Relaxed structures from a DFT study of these cases:
- Al in place of one Si atom in the top plane of the Si-terminated NbSi2(10-12) surface
- Al in place of one Si atom 0.4 Å below the Si-terminated NbSi2(10-12) surface
- Al in place of one Si atom 1.9 Å below the Si-terminated NbSi2(10-12) surface
- Al in place of one Si atom 4.1 Å below the Si-terminated NbSi2(10-12) surface

They can include metastable forms, forms that only their symmetry keeps from distorting, and reference structures, such as a clean host or a free molecule. Many lattices were held, and may come from another functional. Learned potentials proposed many of the starting structures, and made any amorphous part.

A slab (1 Al, 24 Nb and 51 Si atoms), relaxed in rev-vdW-DF2 with the first 24 atoms held:
76
Lattice="9.6135 0 0 0 10.6258 0 0 0 23.9" pbc="T T F"
Si 1.15 6.619 5.537
Si 5.957 6.619 5.537
Si 3.553 10.208 5.5
Si 8.36 10.208 5.5
Si 2.403 2.51 5.987
Si 7.21 2.51 5.987
Si 3.657 5.579 6.362
Si 8.464 5.579 6.362
Nb 1.202 9.098 6.381
Nb 6.008 9.098 6.381
Nb 0 1.47 6.812
Nb 4.807 1.47 6.812
Nb 1.202 4.468 7.243
Nb 6.008 4.468 7.243
Si 3.657 7.987 7.262
Si 8.464 7.987 7.262
Si 2.403 0.43 7.637
Si 7.21 0.43 7.637
Si 3.553 3.358 8.124
Si 8.36 3.358 8.124
Si 1.15 6.947 8.087
Si 5.957 6.947 8.087
Si 0 9.874 8.573
Si 4.807 9.874 8.573
Si 1.252 2.304 8.93
Si 6.058 2.302 8.931
Nb 3.592 5.832 8.972
Nb 8.397 5.832 8.977
Nb 2.39 8.823 9.412
Nb 7.197 8.821 9.411
Nb 3.602 1.2 9.836
Nb 8.408 1.2 9.831
Si 1.242 4.713 9.827
Si 6.048 4.712 9.829
Si 4.794 7.796 10.221
Si 9.601 7.795 10.221
Si 1.137 0.092 10.722
Si 5.942 0.088 10.725
Si 3.557 3.694 10.695
Si 8.357 3.692 10.706
Si 2.386 6.616 11.158
Si 7.193 6.607 11.168
Nb 1.203 2.583 11.545
Nb 6.013 2.579 11.543
Si 3.65 9.695 11.558
Si 8.454 9.688 11.556
Nb 0 5.607 11.977
Nb 4.809 5.602 11.984
Si 3.672 1.487 12.445
Si 8.474 1.471 12.427
Nb 1.177 8.572 12.408
Nb 5.983 8.562 12.412
Si 7.182 4.536 12.847
Si 2.385 4.552 12.79
Si 1.179 0.399 13.334
Si 5.975 0.387 13.347
Si 3.533 7.472 13.268
Si 8.333 7.462 13.28
Si -0.001 3.338 13.79
Si 4.803 3.359 13.786
Nb 3.568 9.938 14.135
Nb 8.384 9.934 14.131
Si 1.181 6.487 14.319
Si 5.983 6.459 14.342
Nb 2.41 2.348 14.512
Nb 7.233 2.302 14.5
Nb 3.556 5.323 14.926
Nb 8.446 5.321 14.944
Si 1.192 8.977 15.033
Si 6 8.952 15.028
Si 0.074 1.332 15.31
Si 4.871 1.371 15.309
Si 1.171 4.386 15.699
Si 8.698 7.749 15.675
Si 3.818 7.754 15.665
Al 5.962 4.316 15.873

A slab (1 Al, 24 Nb and 51 Si atoms), relaxed in rev-vdW-DF2 with the first 24 atoms held:
76
Lattice="9.6135 0 0 0 10.6258 0 0 0 23.9" pbc="T T F"
Si 1.15 6.619 5.537
Si 5.957 6.619 5.537
Si 3.553 10.208 5.5
Si 8.36 10.208 5.5
Si 2.403 2.51 5.987
Si 7.21 2.51 5.987
Si 3.657 5.579 6.362
Si 8.464 5.579 6.362
Nb 1.202 9.098 6.381
Nb 6.008 9.098 6.381
Nb 0 1.47 6.812
Nb 4.807 1.47 6.812
Nb 1.202 4.468 7.243
Nb 6.008 4.468 7.243
Si 3.657 7.987 7.262
Si 8.464 7.987 7.262
Si 2.403 0.43 7.637
Si 7.21 0.43 7.637
Si 3.553 3.358 8.124
Si 8.36 3.358 8.124
Si 1.15 6.947 8.087
Si 5.957 6.947 8.087
Si 0 9.874 8.573
Si 4.807 9.874 8.573
Si 1.251 2.302 8.93
Si 6.058 2.301 8.93
Nb 3.592 5.833 8.976
Nb 8.399 5.831 8.972
Nb 2.389 8.823 9.411
Nb 7.197 8.823 9.411
Nb 3.599 1.197 9.83
Nb 8.409 1.201 9.846
Si 1.242 4.709 9.827
Si 6.05 4.712 9.826
Si 4.792 7.799 10.217
Si 9.6 7.799 10.218
Si 1.138 0.089 10.736
Si 5.94 0.09 10.726
Si 3.554 3.69 10.694
Si 8.359 3.692 10.696
Si 2.38 6.62 11.155
Si 7.192 6.615 11.152
Nb 1.207 2.581 11.543
Nb 6.015 2.58 11.548
Si 3.646 9.688 11.561
Si 8.453 9.683 11.557
Nb 0.001 5.598 11.979
Nb 4.806 5.61 11.968
Si 3.661 1.469 12.42
Nb 1.173 8.565 12.411
Nb 5.984 8.564 12.409
Si 8.474 1.459 12.472
Si 2.387 4.561 12.795
Si 7.187 4.562 12.797
Si 5.973 0.39 13.349
Si 3.521 7.463 13.271
Si 8.337 7.45 13.269
Si 1.167 0.391 13.386
Si 9.603 3.364 13.739
Si 4.795 3.351 13.775
Nb 3.568 9.929 14.141
Nb 8.347 9.902 14.121
Si 1.175 6.465 14.325
Si 5.975 6.473 14.304
Nb 2.441 2.368 14.48
Nb 7.169 2.372 14.492
Nb 3.592 5.31 14.939
Nb 8.401 5.291 14.953
Si 6.001 8.94 15.04
Si 1.168 9.002 15.034
Si 4.848 1.352 15.301
Al 0.032 1.388 15.47
Si 1.151 4.297 15.698
Si 5.953 4.4 15.695
Si 3.869 7.742 15.667
Si 8.656 7.734 15.662

A slab (1 Al, 24 Nb and 51 Si atoms), relaxed in rev-vdW-DF2 with the first 24 atoms held:
76
Lattice="9.6135 0 0 0 10.6258 0 0 0 23.9" pbc="T T F"
Si 1.15 6.619 5.537
Si 5.957 6.619 5.537
Si 3.553 10.208 5.5
Si 8.36 10.208 5.5
Si 2.403 2.51 5.987
Si 7.21 2.51 5.987
Si 3.657 5.579 6.362
Si 8.464 5.579 6.362
Nb 1.202 9.098 6.381
Nb 6.008 9.098 6.381
Nb 0 1.47 6.812
Nb 4.807 1.47 6.812
Nb 1.202 4.468 7.243
Nb 6.008 4.468 7.243
Si 3.657 7.987 7.262
Si 8.464 7.987 7.262
Si 2.403 0.43 7.637
Si 7.21 0.43 7.637
Si 3.553 3.358 8.124
Si 8.36 3.358 8.124
Si 1.15 6.947 8.087
Si 5.957 6.947 8.087
Si 0 9.874 8.573
Si 4.807 9.874 8.573
Si 1.251 2.305 8.934
Si 6.059 2.302 8.918
Nb 3.592 5.831 8.977
Nb 8.404 5.831 8.974
Nb 2.388 8.824 9.412
Nb 7.197 8.821 9.412
Nb 3.598 1.198 9.835
Nb 8.403 1.2 9.837
Si 1.247 4.712 9.832
Si 6.052 4.712 9.827
Si 4.79 7.798 10.22
Si 9.602 7.796 10.221
Si 1.13 0.092 10.727
Si 5.933 0.078 10.726
Si 3.569 3.687 10.715
Si 8.36 3.696 10.7
Si 2.379 6.613 11.166
Si 7.198 6.614 11.161
Nb 6.03 2.555 11.503
Nb 1.201 2.587 11.552
Si 3.645 9.694 11.566
Si 8.453 9.69 11.558
Nb 0.002 5.6 11.981
Nb 4.807 5.643 11.954
Si 3.653 1.478 12.444
Si 8.464 1.479 12.444
Nb 1.169 8.568 12.416
Nb 5.98 8.568 12.415
Si 2.418 4.543 12.841
Si 7.156 4.531 12.813
Si 1.173 0.389 13.34
Si 3.514 7.456 13.297
Si 8.325 7.452 13.283
Si 5.987 0.413 13.35
Al 4.79 3.384 13.736
Si 9.606 3.345 13.787
Nb 3.561 9.926 14.141
Nb 8.372 9.921 14.133
Si 1.173 6.48 14.318
Si 5.965 6.467 14.311
Nb 2.37 2.324 14.537
Nb 7.235 2.343 14.548
Nb 8.4 5.304 14.944
Nb 3.582 5.351 15.015
Si 1.189 8.964 15.043
Si 6.005 8.972 15.034
Si 0.035 1.322 15.303
Si 4.84 1.337 15.293
Si 1.15 4.392 15.701
Si 5.971 4.407 15.722
Si 8.699 7.74 15.676
Si 3.879 7.775 15.692

A slab (1 Al, 24 Nb and 51 Si atoms), relaxed in rev-vdW-DF2 with the first 24 atoms held:
76
Lattice="9.6135 0 0 0 10.6258 0 0 0 23.9" pbc="T T F"
Si 1.15 6.619 5.537
Si 5.957 6.619 5.537
Si 3.553 10.208 5.5
Si 8.36 10.208 5.5
Si 2.403 2.51 5.987
Si 7.21 2.51 5.987
Si 3.657 5.579 6.362
Si 8.464 5.579 6.362
Nb 1.202 9.098 6.381
Nb 6.008 9.098 6.381
Nb 0 1.47 6.812
Nb 4.807 1.47 6.812
Nb 1.202 4.468 7.243
Nb 6.008 4.468 7.243
Si 3.657 7.987 7.262
Si 8.464 7.987 7.262
Si 2.403 0.43 7.637
Si 7.21 0.43 7.637
Si 3.553 3.358 8.124
Si 8.36 3.358 8.124
Si 1.15 6.947 8.087
Si 5.957 6.947 8.087
Si 0 9.874 8.573
Si 4.807 9.874 8.573
Si 1.253 2.302 8.934
Si 6.056 2.305 8.933
Nb 3.594 5.829 8.972
Nb 8.402 5.831 8.973
Nb 2.394 8.826 9.405
Nb 7.181 8.811 9.364
Nb 3.601 1.198 9.837
Nb 8.407 1.226 9.825
Si 1.243 4.712 9.83
Si 6.059 4.717 9.831
Si 4.796 7.799 10.218
Si 9.601 7.804 10.222
Si 1.131 0.088 10.729
Si 5.974 0.075 10.731
Si 3.56 3.691 10.699
Si 8.365 3.698 10.705
Si 2.386 6.611 11.145
Si 7.199 6.648 11.153
Nb 1.213 2.584 11.555
Nb 6.014 2.58 11.55
Si 3.65 9.694 11.555
Al 8.432 9.678 11.59
Nb 0.004 5.61 11.981
Nb 4.814 5.605 11.976
Si 3.666 1.475 12.44
Si 8.467 1.479 12.448
Nb 1.211 8.547 12.422
Nb 5.94 8.548 12.443
Si 2.39 4.556 12.8
Si 7.194 4.561 12.799
Si 6.02 0.378 13.341
Si 3.519 7.448 13.282
Si 8.341 7.502 13.271
Si 1.163 0.377 13.35
Si 4.804 3.344 13.788
Si 9.607 3.341 13.786
Nb 3.567 9.924 14.131
Nb 8.376 9.944 14.249
Si 1.178 6.48 14.315
Si 5.991 6.478 14.312
Nb 2.403 2.347 14.506
Nb 7.206 2.36 14.52
Nb 3.602 5.303 14.945
Nb 8.412 5.305 14.941
Si 1.213 8.958 15.054
Si 5.992 8.979 15.075
Si 4.861 1.313 15.283
Si 0.057 1.352 15.316
Si 1.178 4.393 15.688
Si 5.98 4.401 15.693
Si 3.903 7.742 15.675
Si 8.678 7.725 15.68
